Relaxed structures: V6CoPd

One point defect at a time was put into V6CoPd: Pd-on-Co antisite; Pd vacancy. The perfect cell has 32 atoms. Its lattice was held, and the atoms relaxed.

A neutral Pd-on-Co antisite in V6CoPd (Pm-3), 32-atom cell, relaxed in r2SCAN (VASP):
{"group": "Im-3", "cell": {"a": 9.414}, "sites": [["Co", "6b", 0, 0, 0.5], ["Pd", "2a", 0, 0, 0], ["Pd", "8c", 0.25, 0.25, 0.25], ["V", "24g", 0, 0.1225, 0.2575], ["V", "24g", 0, 0.3775, 0.2498]]}

A neutral Pd-on-Co antisite in V6CoPd (Pm-3), 32-atom cell, relaxed in PBEsol (Quantum ESPRESSO):
{"group": "Im-3", "cell": {"a": 9.344}, "sites": [["Co", "6b", 0, 0, 0.5], ["Pd", "2a", 0, 0, 0], ["Pd", "8c", 0.25, 0.25, 0.25], ["V", "24g", 0, 0.1222, 0.2573], ["V", "24g", 0, 0.3781, 0.2498]]}

A neutral Pd vacancy in V6CoPd (Pm-3), 32-atom cell, relaxed in r2SCAN (VASP):
{"group": "Im-3", "cell": {"a": 9.414}, "sites": [["Co", "8c", 0.25, 0.25, 0.25], ["Pd", "6b", 0, 0, 0.5], ["V", "24g", 0, 0.2435, 0.1268], ["V", "24g", 0, 0.2513, 0.3723]]}

A neutral Pd vacancy in V6CoPd (Pm-3), 32-atom cell, relaxed in PBEsol (Quantum ESPRESSO):
{"group": "Im-3", "cell": {"a": 9.344}, "sites": [["Co", "8c", 0.25, 0.25, 0.25], ["Pd", "6b", 0, 0, 0.5], ["V", "24g", 0, 0.2436, 0.127], ["V", "24g", 0, 0.2514, 0.3717]]}
